Relaxed structures from a DFT study of the reaction O-GaEt2* + NH3 → O-GaEt(NH2)* + C2H6 (co-reactant's ligand exchange; following O-H* + GaEt3 → O-GaEt2* + C2H6; the grafted Ga is bonded to one O and one OH of the surface) on α-cristobalite SiO2(101) with 4.9 single silanols per nm²

They can include metastable forms and reference structures, such as a clean host or a free molecule. Learned potentials proposed many of the starting structures, and made any amorphous part.

A slab (C2GaH22NO64Si32), relaxed in r2SCAN+rVV10 with the first 40 atoms held:
122
Lattice="12.8567 0 0 -2.0524 12.6918 0 0 0 25" pbc="T T F"
H 7.08 2.814 6
H 3.353 5.987 6
H -0.375 9.16 6
H 8.755 12.333 6
H 1.73 0.184 6.474
H 10.859 3.357 6.474
H 7.132 6.53 6.474
H 3.405 9.703 6.474
O 5.86 1.102 7.332
O 2.133 4.275 7.332
O 11.262 7.448 7.332
O 7.535 10.621 7.332
Si 6.589 2.542 7.355
Si 2.862 5.715 7.355
Si -0.866 8.888 7.355
Si 8.264 12.061 7.355
Si 2.254 0.294 7.843
O 9.266 0.518 7.774
Si 11.383 3.467 7.843
O 5.539 3.691 7.774
Si 7.656 6.64 7.843
O 1.812 6.864 7.774
Si 3.929 9.813 7.843
O 10.942 10.037 7.774
O 0 2.816 7.898
O 9.129 5.989 7.898
O 5.402 9.162 7.898
O 1.675 12.335 7.898
Si 5.232 0.017 8.345
O 2.383 1.84 8.29
Si 1.505 3.19 8.345
O 11.512 5.013 8.29
Si 10.634 6.363 8.345
O 7.785 8.186 8.29
Si 6.907 9.536 8.345
O 4.058 11.358 8.29
O 7.806 2.577 8.414
O 4.078 5.75 8.414
O 0.351 8.923 8.414
O 9.48 12.096 8.414
Si 1.646 8.066 8.849
Si 9.104 1.718 8.855
O 10.407 2.673 8.865
Si 5.376 4.895 8.863
O 6.684 5.842 8.863
O 2.954 9.014 8.866
Si 10.781 11.239 8.851
O -0.775 12.197 8.862
O 5.275 0.653 9.826
O 1.535 3.829 9.825
O 10.627 6.989 9.834
O 6.976 10.155 9.827
O 1.395 7.503 10.341
O 8.909 1.141 10.355
O 5.167 4.379 10.384
O 10.602 10.672 10.351
O 0.037 2.182 11.216
O 5.525 8.444 11.213
O 1.746 11.658 11.196
Si 4.583 0.377 11.251
Si 0.852 3.582 11.259
O 9.203 5.336 11.302
Si 9.98 6.76 11.293
Si 6.298 9.864 11.254
O 5.254 11.077 11.528
O 3.582 1.594 11.587
O -0.144 4.802 11.599
O 8.973 7.973 11.646
Si 9.374 1.34 11.895
Si 5.618 4.56 11.935
Si 1.902 7.698 11.863
Si 11.084 10.897 11.881
O 3.371 7.06 12.021
O 10.853 0.752 12.146
O 7.091 3.943 12.147
O -0.309 10.278 12.138
O -1.657 12.469 12.244
O 9.439 2.896 12.3
O 2.043 9.253 12.278
O 5.749 0.361 12.388
Si 12.4 1.141 12.363
O 2.003 3.557 12.397
Si 8.638 4.297 12.419
O 5.705 6.105 12.408
O 11.162 6.779 12.396
Si 4.883 7.503 12.382
O 7.416 9.913 12.418
Si 1.242 10.661 12.39
Si 3.329 2.699 12.746
Si 5.027 12.193 12.664
O 8.337 0.492 12.826
Si -0.383 5.911 12.757
Si 8.782 9.11 12.795
O 10.018 10.146 12.829
O 4.58 3.715 12.854
O 0.883 6.919 12.854
O -0.228 1.838 13.822
O 5.005 8.347 13.756
O 1.555 11.379 13.79
O 8.802 4.94 13.899
H 5.081 10.409 14.013
O 3.002 1.919 14.142
O 4.712 11.315 14.052
H 3.249 0.984 14.17
H 0.677 1.798 14.159
H 9.698 5.116 14.211
O -0.698 5.176 14.173
H -0.441 4.251 14.259
O 8.688 8.471 14.275
H 8.041 7.776 14.421
H 4.198 8.564 14.357
H 5.682 1.429 14.98
H 2.186 8.748 15.02
Ga 2.844 11.099 15.08
N 3.041 9.225 15.29
H 6.998 0.657 15.857
C 5.966 1 15.943
H 3.226 8.952 16.249
C 2.977 12.557 16.368
H 4.014 0.245 16.518
H 5.949 1.814 16.67
H 3.291 12.146 17.332

A slab (C2GaH22NO64Si32), relaxed in r2SCAN+rVV10 with the first 40 atoms held:
122
Lattice="12.8567 0 0 -2.0524 12.6918 0 0 0 25" pbc="T T F"
H 7.08 2.814 6
H 3.353 5.987 6
H -0.375 9.16 6
H 8.755 12.333 6
H 1.73 0.184 6.474
H 10.859 3.357 6.474
H 7.132 6.53 6.474
H 3.405 9.703 6.474
O 5.86 1.102 7.332
O 2.133 4.275 7.332
O 11.262 7.448 7.332
O 7.535 10.621 7.332
Si 6.589 2.542 7.355
Si 2.862 5.715 7.355
Si -0.866 8.888 7.355
Si 8.264 12.061 7.355
Si 2.254 0.295 7.843
O 9.267 0.518 7.774
Si 11.383 3.467 7.843
O 5.539 3.691 7.774
Si 7.656 6.64 7.843
O 1.812 6.864 7.774
Si 3.929 9.813 7.843
O 10.941 10.037 7.774
O 0 2.816 7.898
O 9.129 5.989 7.898
O 5.402 9.162 7.898
O 1.675 12.335 7.898
Si 5.232 0.017 8.345
O 2.383 1.84 8.29
Si 1.505 3.19 8.345
O 11.512 5.013 8.29
Si 10.634 6.363 8.345
O 7.785 8.186 8.29
Si 6.907 9.536 8.345
O 4.058 11.358 8.29
O 7.806 2.577 8.414
O 4.078 5.75 8.414
O 0.351 8.923 8.414
O 9.481 12.096 8.414
Si 9.109 1.721 8.848
Si 10.774 11.238 8.849
O 10.408 2.679 8.861
Si 5.377 4.89 8.852
O 6.679 5.847 8.864
Si 1.649 8.067 8.854
O 2.955 9.017 8.865
O -0.773 12.187 8.866
O 5.284 0.621 9.84
O 1.54 3.829 9.824
O 10.678 7.009 9.82
O 6.894 10.168 9.834
O 8.944 1.151 10.346
O 5.186 4.298 10.344
O 10.519 10.669 10.337
O 1.442 7.516 10.361
O 0.141 2.109 11.229
O 9.2 5.336 11.193
Si 4.635 0.357 11.291
Si 0.892 3.544 11.267
Si 10 6.742 11.252
O 5.489 8.517 11.305
Si 6.272 9.94 11.307
O 1.788 11.638 11.263
O 3.605 1.57 11.594
O -0.149 4.727 11.619
O 8.986 7.944 11.596
O 5.275 11.14 11.707
Si 9.431 1.378 11.874
Si 5.675 4.498 11.875
Si 1.919 7.682 11.899
Si 11.061 10.826 11.852
O -0.326 10.175 11.952
O 10.899 0.751 12.122
O 7.155 3.9 12.105
O 3.394 7.063 12.101
O 9.568 2.949 12.237
O 5.776 6.065 12.245
Si 8.696 4.301 12.34
O -1.651 12.38 12.279
O 5.762 0.376 12.446
Si 12.452 1.085 12.369
O 2.058 3.569 12.388
O 11.154 6.726 12.386
Si 4.937 7.436 12.378
O 2.022 9.229 12.368
O 7.469 9.936 12.395
Si 1.174 10.617 12.366
Si 3.378 2.695 12.734
Si -0.386 5.861 12.75
O 8.368 0.646 12.823
O 4.64 3.7 12.833
O 0.882 6.862 12.839
Si 8.77 9.055 12.756
O 10.055 10.037 12.846
Si 5.085 12.29 12.852
O -0.172 1.78 13.829
O 8.902 5.015 13.796
O 1.218 11.328 13.808
O 5.061 8.037 13.886
O 3.046 1.94 14.145
H 3.302 1.009 14.161
H 0.74 1.751 14.152
H 9.798 4.962 14.155
O -0.727 5.146 14.175
H 8.671 7.377 14.229
H 5.942 8.288 14.19
O 8.453 8.315 14.17
H -0.41 4.244 14.294
O 5.045 11.729 14.349
H 3.436 9.243 14.676
H 4.393 11.084 14.71
N 3.234 9.888 15.434
Ga 1.624 10.74 15.472
H -1.148 12.005 15.505
H 1.921 0.607 16.132
H 3.577 9.479 16.292
C -0.609 12.351 16.388
C 0.416 11.322 16.87
H -0.082 10.42 17.237
H -1.348 12.559 17.165
H 1.004 11.702 17.709
